Relaxed structures from a DFT study of RuCpEt(CO)2 adsorbed on β-Si3N4(0001) with 6.0 NH2 and 6.0 NH per nm²

They can include metastable forms and reference structures, such as a clean host or a free molecule. Learned potentials proposed many of the starting structures, and made any amorphous part.

A slab (C9H55N69O2RuSi45), relaxed in r2SCAN+rVV10 with the first 60 atoms held:
181
Lattice="13.1581 0 0 -6.5791 11.3953 0 0 0 30" pbc="T T F"
H 10.907 0.976 5
H 6.859 1.361 5
H 1.971 1.461 5
H 4.328 4.775 5
H 0.28 5.159 5
H 8.55 5.26 5
H -2.251 8.573 5
H 6.859 8.957 5
H 1.971 9.058 5
H 4.546 1.866 5.36
H -0.657 2.727 5.36
H 9.268 3.005 5.359
H -2.033 5.664 5.36
H 5.922 6.525 5.36
H 2.689 6.803 5.359
H 4.546 9.463 5.36
H -0.657 10.323 5.36
H -3.89 10.602 5.359
N 8.772 0 6.197
Si 10.487 0.212 6.197
Si 7.731 1.379 6.197
Si 1.52 2.207 6.197
N -0.203 2.392 6.197
N 4.609 2.426 6.197
N 8.752 2.779 6.197
N 2.193 3.798 6.197
Si 3.908 4.011 6.197
Si 1.152 5.177 6.197
Si 8.099 6.006 6.197
N -1.97 6.225 6.197
N 6.376 6.191 6.197
N 2.173 6.577 6.197
N -4.386 7.597 6.197
Si -2.672 7.809 6.197
Si 7.731 8.975 6.197
Si 1.52 9.804 6.197
N -0.203 9.989 6.197
N 4.609 10.023 6.197
N -4.406 10.375 6.197
N 4.386 0 7.649
N 10.985 1.02 7.649
N 1.97 1.372 7.649
N 6.782 1.406 7.649
Si 5.059 1.591 7.649
Si -1.152 2.42 7.649
Si 9.251 3.586 7.649
N -2.193 3.799 7.649
N 4.406 4.818 7.649
N 0.203 5.205 7.649
N 8.549 5.171 7.649
Si -1.52 5.389 7.649
Si 5.427 6.218 7.649
Si 2.672 7.384 7.649
N 4.386 7.597 7.649
N -2.173 8.617 7.649
N 1.97 8.969 7.649
N 6.782 9.003 7.649
Si 5.059 9.188 7.649
Si -1.152 10.017 7.649
Si -3.908 11.183 7.649
N 8.772 0 9.129
Si 10.493 0.201 9.103
Si 7.738 1.39 9.103
Si 1.505 2.207 9.103
N -0.219 2.392 9.096
N 4.617 2.413 9.096
N 8.76 2.792 9.095
N 2.193 3.798 9.132
Si 3.914 3.998 9.102
Si 1.159 5.188 9.102
Si 8.086 6.006 9.103
N -1.962 6.211 9.095
N 6.36 6.19 9.095
N 2.182 6.588 9.094
N -4.386 7.597 9.131
Si -2.664 7.797 9.102
Si 7.739 8.987 9.101
Si 1.505 9.806 9.099
N -0.22 9.989 9.095
N 4.618 10.01 9.095
N -4.399 10.389 9.095
N 1.952 8.971 10.549
N 4.386 0.001 10.649
N 10.99 1.003 10.557
N 1.952 1.376 10.558
N 6.795 1.42 10.557
Si 5.077 1.587 10.558
Si -1.164 2.408 10.558
Si 9.245 3.601 10.558
N 4.411 4.802 10.557
N 0.215 5.216 10.557
N 8.531 5.175 10.557
Si -1.505 5.385 10.557
Si 5.417 6.208 10.557
Si 2.668 7.399 10.553
N -2.169 8.6 10.557
N 6.795 9.017 10.555
Si 5.076 9.186 10.557
Si -1.163 10.005 10.557
Si -3.911 11.199 10.556
N -2.194 3.798 10.65
N 4.387 7.598 10.652
N -0.158 2.417 11.94
N 4.565 2.453 11.941
N 8.749 2.727 11.94
N 6.422 6.218 11.94
N -2.015 6.251 11.939
N 2.18 6.515 11.932
N -0.157 10.015 11.938
N 4.566 10.053 11.939
N -4.402 10.321 11.939
Si 10.476 0.23 12.024
Si 7.722 1.362 12.024
Si 1.536 2.207 12.021
Si 3.897 4.024 12.017
Si 1.143 5.158 12.02
Si 8.117 6.005 12.022
Si -2.68 7.824 12.021
Si 7.727 8.959 12.014
Si 1.538 9.809 12.008
N 8.773 -0.001 12.174
N 2.193 3.796 12.187
N -4.386 7.596 12.184
H 4.152 1.82 12.624
H 9.504 2.684 12.624
H -0.503 3.086 12.627
H -2.427 5.619 12.625
H 2.936 6.466 12.613
H 6.086 6.9 12.62
H 4.128 9.422 12.611
H -3.643 10.272 12.617
H -0.492 10.696 12.621
N 10.903 1.125 13.435
N 6.732 1.279 13.436
N 2.098 1.375 13.429
N 4.338 4.927 13.434
N 0.149 5.102 13.433
N 8.677 5.176 13.43
N -2.244 8.727 13.427
N 6.72 8.896 13.421
N 2.108 8.951 13.394
H 1.774 8.001 13.488
H 6.064 9.656 13.541
H 1.794 0.42 13.556
H 11.874 1.339 13.604
H 6.068 2.022 13.59
H 8.368 4.225 13.571
H 5.325 5.117 13.551
H -0.515 5.851 13.568
H -1.265 8.931 13.569
H 10.408 0.871 14.279
H 7.233 1.04 14.282
H 2.024 1.905 14.286
H 3.947 4.532 14.279
H 0.645 4.89 14.288
H 8.624 5.713 14.284
H -2.68 8.411 14.282
H 7.212 8.684 14.278
H 2.009 9.454 14.265
H 4.328 7.877 14.69
H 1.422 7.41 15.615
C 4.478 7.855 15.758
H -0.002 9.461 15.765
O 8.789 0.024 15.995
H -0.937 8.037 16.21
H 5.637 9.729 16.157
H 3.455 5.976 16.373
C -0.086 8.662 16.506
C 5.18 8.828 16.539
C 2.478 10.398 16.47
C 4.039 6.84 16.649
C 1.182 7.834 16.593
Ru 3 8.803 17.226
H 1.04 7.001 17.289
H -0.34 9.127 17.461
C 5.164 8.417 17.893
C 4.443 7.181 17.963
H 5.612 8.938 18.725
C 2.131 9.253 18.797
H 4.259 6.604 18.856
O 1.612 9.527 19.788

A slab (C9H55N69O2RuSi45), relaxed in r2SCAN+rVV10 with the first 60 atoms held:
181
Lattice="13.1581 0 0 -6.5791 11.3953 0 0 0 30" pbc="T T F"
H 10.907 0.976 5
H 6.859 1.361 5
H 1.971 1.461 5
H 4.328 4.775 5
H 0.28 5.159 5
H 8.55 5.26 5
H -2.251 8.573 5
H 6.859 8.957 5
H 1.971 9.058 5
H 4.546 1.866 5.36
H -0.657 2.727 5.36
H 9.268 3.005 5.359
H -2.033 5.664 5.36
H 5.922 6.525 5.36
H 2.689 6.803 5.359
H 4.546 9.463 5.36
H -0.657 10.323 5.36
H -3.89 10.602 5.359
N 8.772 0 6.197
Si 10.487 0.212 6.197
Si 7.731 1.379 6.197
Si 1.52 2.207 6.197
N -0.203 2.392 6.197
N 4.609 2.426 6.197
N 8.752 2.779 6.197
N 2.193 3.798 6.197
Si 3.908 4.011 6.197
Si 1.152 5.177 6.197
Si 8.099 6.006 6.197
N -1.97 6.225 6.197
N 6.376 6.191 6.197
N 2.173 6.577 6.197
N -4.386 7.597 6.197
Si -2.672 7.809 6.197
Si 7.731 8.975 6.197
Si 1.52 9.804 6.197
N -0.203 9.989 6.197
N 4.609 10.023 6.197
N -4.406 10.375 6.197
N 4.386 0 7.649
N 10.985 1.02 7.649
N 1.97 1.372 7.649
N 6.782 1.406 7.649
Si 5.059 1.591 7.649
Si -1.152 2.42 7.649
Si 9.251 3.586 7.649
N -2.193 3.799 7.649
N 4.406 4.818 7.649
N 0.203 5.205 7.649
N 8.549 5.171 7.649
Si -1.52 5.389 7.649
Si 5.427 6.218 7.649
Si 2.672 7.384 7.649
N 4.386 7.597 7.649
N -2.173 8.617 7.649
N 1.97 8.969 7.649
N 6.782 9.003 7.649
Si 5.059 9.188 7.649
Si -1.152 10.017 7.649
Si -3.908 11.183 7.649
N 8.773 0 9.131
Si 10.494 0.2 9.102
Si 7.739 1.39 9.1
Si 1.506 2.208 9.1
N -0.219 2.392 9.094
N 4.617 2.413 9.095
N 8.76 2.792 9.095
N 2.193 3.798 9.129
Si 3.913 3.999 9.102
Si 1.159 5.189 9.103
Si 8.085 6.007 9.102
N -1.961 6.212 9.095
N 6.36 6.191 9.095
N 2.181 6.591 9.095
N -4.386 7.597 9.132
Si -2.665 7.797 9.102
Si 7.738 8.986 9.102
Si 1.506 9.805 9.102
N -0.219 9.989 9.096
N 4.618 10.01 9.096
N -4.398 10.388 9.095
N 10.991 1.003 10.557
N 1.952 1.375 10.553
N 6.794 1.418 10.553
Si 5.074 1.588 10.557
Si -1.163 2.41 10.556
Si 9.247 3.604 10.555
N -2.193 3.8 10.647
N 4.411 4.801 10.555
N 0.217 5.219 10.557
N 8.532 5.176 10.557
Si -1.502 5.386 10.557
Si 5.416 6.206 10.557
Si 2.667 7.399 10.557
N 4.386 7.596 10.65
N -2.168 8.599 10.558
N 1.954 8.974 10.557
N 6.796 9.016 10.558
Si 5.076 9.183 10.558
Si -1.163 10.004 10.557
Si -3.912 11.198 10.556
N 4.386 0 10.655
N -0.158 2.424 11.937
N 4.566 2.456 11.94
N 8.755 2.725 11.936
N 6.422 6.214 11.938
N -2.012 6.251 11.941
N 2.171 6.527 11.94
N -0.155 10.017 11.938
N 4.566 10.049 11.94
N -4.404 10.318 11.938
Si 10.48 0.227 12.02
Si 7.729 1.362 12.008
Si 1.537 2.215 12.011
Si 3.898 4.03 12.022
Si 1.144 5.162 12.023
Si 8.116 6.005 12.022
Si -2.68 7.821 12.021
Si 7.724 8.956 12.021
Si 1.54 9.804 12.02
N 8.774 -0.001 12.183
N 2.194 3.8 12.172
N -4.385 7.594 12.186
H 4.138 1.829 12.62
H 9.51 2.681 12.619
H -0.491 3.109 12.615
H -2.419 5.617 12.628
H 2.927 6.482 12.623
H 6.073 6.876 12.628
H 4.149 9.417 12.623
H -3.642 10.264 12.613
H -0.495 10.688 12.625
N 10.916 1.131 13.427
N 6.728 1.306 13.425
N 2.089 1.366 13.415
N 4.324 4.93 13.431
N 0.156 5.078 13.436
N 8.675 5.173 13.431
N -2.242 8.729 13.426
N 6.729 8.891 13.432
N 2.099 8.976 13.43
H 1.749 0.417 13.499
H 6.099 2.09 13.548
H 11.893 1.353 13.556
H 8.357 4.225 13.572
H 5.3 5.122 13.601
H -0.505 5.824 13.598
H 1.79 8.025 13.569
H -1.261 8.924 13.57
H 6.057 9.629 13.581
H 10.493 0.808 14.285
H 7.273 1.15 14.263
H 1.952 1.886 14.271
H 3.84 4.647 14.272
H 0.655 4.83 14.28
H 8.622 5.711 14.285
H -2.685 8.426 14.283
H 7.204 8.629 14.284
H 2.042 9.513 14.284
H 4.561 0.335 14.538
C -2.157 11.359 15.541
H -4.333 10.829 15.59
H 6.487 2.545 15.876
O 2.493 3.621 15.984
H 5.483 3.966 16.09
C -3.383 10.873 16.1
H 6.459 0.126 16.42
C 3.028 2.737 16.506
C -1.152 11.226 16.528
C 6.156 3.28 16.611
H 7.039 3.858 16.913
Ru 3.86 1.312 17.325
C -3.125 10.459 17.427
C -1.739 10.686 17.706
C 5.491 2.637 17.814
H -3.848 10.052 18.117
H 6.196 2.004 18.36
H 5.154 3.409 18.507
H -1.228 10.455 18.628
C 3.1 1.793 18.939
O 2.623 2.074 19.948

A slab (C9H55N69O2RuSi45), relaxed in r2SCAN+rVV10 with the first 60 atoms held:
181
Lattice="13.1581 0 0 -6.5791 11.3953 0 0 0 30" pbc="T T F"
H 10.907 0.976 5
H 6.859 1.361 5
H 1.971 1.461 5
H 4.328 4.775 5
H 0.28 5.159 5
H 8.55 5.26 5
H -2.251 8.573 5
H 6.859 8.957 5
H 1.971 9.058 5
H 4.546 1.866 5.36
H -0.657 2.727 5.36
H 9.268 3.005 5.359
H -2.033 5.664 5.36
H 5.922 6.525 5.36
H 2.689 6.803 5.359
H 4.546 9.463 5.36
H -0.657 10.323 5.36
H -3.89 10.602 5.359
N 8.772 0 6.197
Si 10.487 0.212 6.197
Si 7.731 1.379 6.197
Si 1.52 2.207 6.197
N -0.203 2.392 6.197
N 4.609 2.426 6.197
N 8.752 2.779 6.197
N 2.193 3.798 6.197
Si 3.908 4.011 6.197
Si 1.152 5.177 6.197
Si 8.099 6.006 6.197
N -1.97 6.225 6.197
N 6.376 6.191 6.197
N 2.173 6.577 6.197
N -4.386 7.597 6.197
Si -2.672 7.809 6.197
Si 7.731 8.975 6.197
Si 1.52 9.804 6.197
N -0.203 9.989 6.197
N 4.609 10.023 6.197
N -4.406 10.375 6.197
N 4.386 0 7.649
N 10.985 1.02 7.649
N 1.97 1.372 7.649
N 6.782 1.406 7.649
Si 5.059 1.591 7.649
Si -1.152 2.42 7.649
Si 9.251 3.586 7.649
N -2.193 3.799 7.649
N 4.406 4.818 7.649
N 0.203 5.205 7.649
N 8.549 5.171 7.649
Si -1.52 5.389 7.649
Si 5.427 6.218 7.649
Si 2.672 7.384 7.649
N 4.386 7.597 7.649
N -2.173 8.617 7.649
N 1.97 8.969 7.649
N 6.782 9.003 7.649
Si 5.059 9.188 7.649
Si -1.152 10.017 7.649
Si -3.908 11.183 7.649
N 8.772 0.001 9.133
Si 10.493 0.201 9.102
Si 7.738 1.391 9.102
Si 1.506 2.208 9.102
N -0.219 2.391 9.095
N 4.618 2.413 9.096
N 8.76 2.792 9.096
N 2.193 3.799 9.131
Si 3.913 3.999 9.103
Si 1.158 5.189 9.102
Si 8.084 6.006 9.103
N -1.962 6.211 9.095
N 6.359 6.19 9.096
N 2.18 6.591 9.096
N -4.386 7.596 9.128
Si -2.666 7.796 9.098
Si 7.738 8.986 9.102
Si 1.507 9.805 9.102
N -0.218 9.991 9.094
N 4.616 10.01 9.095
N -4.399 10.389 9.094
N -2.168 8.602 10.547
N 10.99 1.004 10.557
N 1.955 1.376 10.556
N 6.795 1.418 10.558
Si 5.075 1.587 10.558
Si -1.163 2.409 10.557
Si 9.246 3.603 10.557
N 4.408 4.802 10.557
N 0.215 5.216 10.557
N 8.53 5.174 10.557
Si -1.504 5.387 10.558
Si 5.415 6.206 10.558
Si 2.665 7.4 10.56
N 1.952 8.974 10.557
N 6.793 9.013 10.554
Si 5.075 9.183 10.555
Si -1.162 10.005 10.555
Si -3.913 11.197 10.556
N 4.386 -0.001 10.653
N -2.193 3.799 10.651
N 4.384 7.597 10.653
N -0.156 2.416 11.94
N 4.561 2.453 11.94
N 8.752 2.727 11.94
N 6.419 6.21 11.941
N -2.015 6.256 11.94
N 2.166 6.525 11.943
N -0.153 10.018 11.938
N 4.57 10.053 11.938
N -4.414 10.323 11.937
Si 10.481 0.229 12.021
Si 7.726 1.365 12.02
Si 1.539 2.208 12.018
Si 3.897 4.027 12.021
Si 1.141 5.159 12.021
Si 8.114 6.004 12.023
Si -2.691 7.826 12.003
Si 7.718 8.957 12.019
Si 1.542 9.807 12.021
N 8.776 0.001 12.189
N 2.193 3.797 12.183
N 8.767 7.595 12.17
H 4.143 1.821 12.621
H 9.506 2.691 12.625
H -0.492 3.099 12.619
H -2.439 5.626 12.621
H 2.92 6.483 12.627
H 6.078 6.884 12.626
H 4.17 9.415 12.622
H -3.654 10.266 12.615
H -0.484 10.714 12.608
N 10.918 1.13 13.429
N 6.718 1.294 13.426
N 2.099 1.37 13.429
N 4.332 4.927 13.431
N 0.138 5.073 13.425
N 8.684 5.19 13.435
N -2.257 8.759 13.391
N 6.73 8.879 13.434
N 2.098 8.983 13.43
H 6.049 2.042 13.542
H -1.271 8.964 13.485
H 1.763 0.425 13.552
H 11.895 1.342 13.57
H 8.371 4.244 13.596
H 5.311 5.131 13.573
H -0.529 5.817 13.572
H 1.81 8.037 13.625
H 6.08 9.632 13.602
H 10.47 0.834 14.284
H 7.219 1.119 14.287
H 2.004 1.907 14.281
H 3.896 4.604 14.284
H 0.631 4.855 14.28
H 8.664 5.741 14.282
H -2.63 8.391 14.255
H 7.22 8.609 14.276
H 2.254 9.528 14.262
H -0.444 7.668 15.04
H -2.266 10.818 15.067
H 0.305 10.161 15.273
H 1.642 6.574 15.866
C -1.709 10.754 15.991
C -0.367 7.353 16.083
C -0.337 10.426 16.101
H -0.836 6.37 16.155
O -4.01 7.386 16.305
H 1.596 8.235 16.435
C 1.088 7.271 16.509
C -3.046 7.912 16.666
Ru -1.52 8.8 17.2
C -2.21 10.998 17.311
H 1.197 6.923 17.538
C 0.024 10.449 17.478
H -3.222 11.271 17.564
H 1.003 10.261 17.888
C -1.145 10.811 18.222
C -1.343 7.665 18.647
H -1.201 10.918 19.294
O -1.223 6.964 19.554

A slab (C9H55N69O2RuSi45), relaxed in r2SCAN+rVV10 with the first 60 atoms held:
181
Lattice="13.1581 0 0 -6.5791 11.3953 0 0 0 30" pbc="T T F"
H 10.907 0.976 5
H 6.859 1.361 5
H 1.971 1.461 5
H 4.328 4.775 5
H 0.28 5.159 5
H 8.55 5.26 5
H -2.251 8.573 5
H 6.859 8.957 5
H 1.971 9.058 5
H 4.546 1.866 5.36
H -0.657 2.727 5.36
H 9.268 3.005 5.359
H -2.033 5.664 5.36
H 5.922 6.525 5.36
H 2.689 6.803 5.359
H 4.546 9.463 5.36
H -0.657 10.323 5.36
H -3.89 10.602 5.359
N 8.772 0 6.197
Si 10.487 0.212 6.197
Si 7.731 1.379 6.197
Si 1.52 2.207 6.197
N -0.203 2.392 6.197
N 4.609 2.426 6.197
N 8.752 2.779 6.197
N 2.193 3.798 6.197
Si 3.908 4.011 6.197
Si 1.152 5.177 6.197
Si 8.099 6.006 6.197
N -1.97 6.225 6.197
N 6.376 6.191 6.197
N 2.173 6.577 6.197
N -4.386 7.597 6.197
Si -2.672 7.809 6.197
Si 7.731 8.975 6.197
Si 1.52 9.804 6.197
N -0.203 9.989 6.197
N 4.609 10.023 6.197
N -4.406 10.375 6.197
N 4.386 0 7.649
N 10.985 1.02 7.649
N 1.97 1.372 7.649
N 6.782 1.406 7.649
Si 5.059 1.591 7.649
Si -1.152 2.42 7.649
Si 9.251 3.586 7.649
N -2.193 3.799 7.649
N 4.406 4.818 7.649
N 0.203 5.205 7.649
N 8.549 5.171 7.649
Si -1.52 5.389 7.649
Si 5.427 6.218 7.649
Si 2.672 7.384 7.649
N 4.386 7.597 7.649
N -2.173 8.617 7.649
N 1.97 8.969 7.649
N 6.782 9.003 7.649
Si 5.059 9.188 7.649
Si -1.152 10.017 7.649
Si -3.908 11.183 7.649
N 8.772 0 9.132
Si 10.493 0.2 9.101
Si 7.738 1.39 9.102
Si 1.506 2.208 9.103
N -0.219 2.393 9.095
N 4.617 2.413 9.095
N 8.76 2.792 9.096
N 2.193 3.799 9.131
Si 3.914 3.999 9.103
Si 1.16 5.189 9.099
Si 8.085 6.006 9.103
N -1.963 6.211 9.094
N 6.36 6.188 9.095
N 2.181 6.59 9.094
N -4.386 7.596 9.131
Si -2.666 7.798 9.102
Si 7.738 8.987 9.103
Si 1.505 9.804 9.102
N -0.219 9.989 9.095
N 4.618 10.011 9.095
N -4.399 10.389 9.095
N 4.385 0 10.649
N 10.989 1.004 10.555
N 1.952 1.377 10.557
N 6.794 1.419 10.557
Si 5.074 1.586 10.558
Si -1.163 2.409 10.557
Si 9.245 3.601 10.558
N 4.411 4.799 10.559
N 0.215 5.22 10.553
N 8.529 5.174 10.558
Si -1.505 5.387 10.555
Si 5.417 6.205 10.558
Si 2.671 7.401 10.553
N 4.388 7.596 10.645
N -2.169 8.599 10.556
N 1.952 8.972 10.556
N 6.796 9.014 10.556
Si 5.077 9.183 10.555
Si -1.164 10.005 10.557
Si -3.913 11.198 10.557
N -2.194 3.799 10.655
N -0.157 2.422 11.94
N 4.563 2.451 11.941
N 8.753 2.72 11.939
N 6.419 6.215 11.943
N -2.021 6.252 11.937
N 2.183 6.522 11.934
N -0.158 10.013 11.939
N 4.561 10.047 11.934
N -4.408 10.322 11.937
Si 10.474 0.222 12.012
Si 7.721 1.359 12.021
Si 1.539 2.205 12.024
Si 3.898 4.024 12.023
Si 1.151 5.162 12.008
Si 8.114 6.008 12.021
Si -2.686 7.827 12.02
Si 7.72 8.961 12.023
Si 1.536 9.801 12.02
N 2.192 3.797 12.183
N 8.77 7.596 12.184
N 2.191 11.392 12.184
H 4.146 1.817 12.623
H 9.506 2.674 12.624
H -0.486 3.104 12.62
H -2.451 5.621 12.613
H 2.941 6.471 12.614
H 6.08 6.894 12.625
H 4.161 9.414 12.625
H -3.664 10.296 12.631
H -0.5 10.687 12.623
N 10.928 1.116 13.427
N 6.723 1.289 13.429
N 2.096 1.376 13.432
N 4.328 4.923 13.435
N 0.14 5.124 13.412
N 8.681 5.172 13.426
N -2.243 8.72 13.43
N 6.722 8.892 13.432
N 2.098 8.97 13.427
H 11.922 1.29 13.517
H -0.52 5.888 13.493
H 1.756 0.437 13.588
H 6.054 2.032 13.573
H 8.357 4.226 13.566
H 5.305 5.131 13.583
H 1.798 8.014 13.559
H -1.265 8.93 13.573
H 6.082 9.659 13.581
H 10.579 0.685 14.274
H 7.209 1.052 14.282
H 2.049 1.922 14.281
H 3.882 4.602 14.284
H 0.661 4.992 14.269
H 8.637 5.708 14.282
H -2.694 8.424 14.284
H 7.229 8.688 14.282
H 2.044 9.5 14.284
H -2.008 3.645 14.458
H 1.226 3.547 15.461
C -2.107 3.768 15.524
O 13.041 0.044 15.803
H -0.804 5.518 15.957
H 9.625 2.139 16.093
C -0.35 1.074 16.268
C -1.487 4.765 16.317
C 10.237 2.974 16.395
C 1.269 3.308 16.528
H 1.95 2.462 16.635
Ru -0.74 2.707 17.038
H 2.798 4.772 17.008
H 1.158 5.371 17.242
C 1.791 4.485 17.336
C 10.372 3.475 17.711
C -1.881 4.587 17.667
H 1.855 4.247 18.399
H -1.582 5.196 18.506
C -0.054 2.109 18.646
H 9.884 3.092 18.593
O 0.359 1.747 19.659

The free adsorbate (C9H10O2Ru), relaxed in r2SCAN+rVV10:
22
C9H10O2Ru
Ru 0.269 0.406 0.178
C 1.314 -1.548 -0.413
C 1.598 -1.288 0.951
C 2.351 -0.069 1.013
C 2.511 0.415 -0.303
C 1.859 -0.499 -1.196
H 0.741 -2.381 -0.789
H 1.323 -1.909 1.788
H 2.726 0.396 1.911
H 3.03 1.315 -0.59
H 1.816 -0.418 -2.27
C -2.862 0.191 -0.271
C -1.558 -0.575 -0.389
H -3.708 -0.43 -0.584
H -2.869 1.086 -0.897
H -3.057 0.509 0.755
H -1.399 -0.888 -1.425
H -1.595 -1.476 0.229
C -0.57 1.015 1.709
O -1.054 1.39 2.685
C -0.282 1.906 -0.751
O -0.582 2.851 -1.339
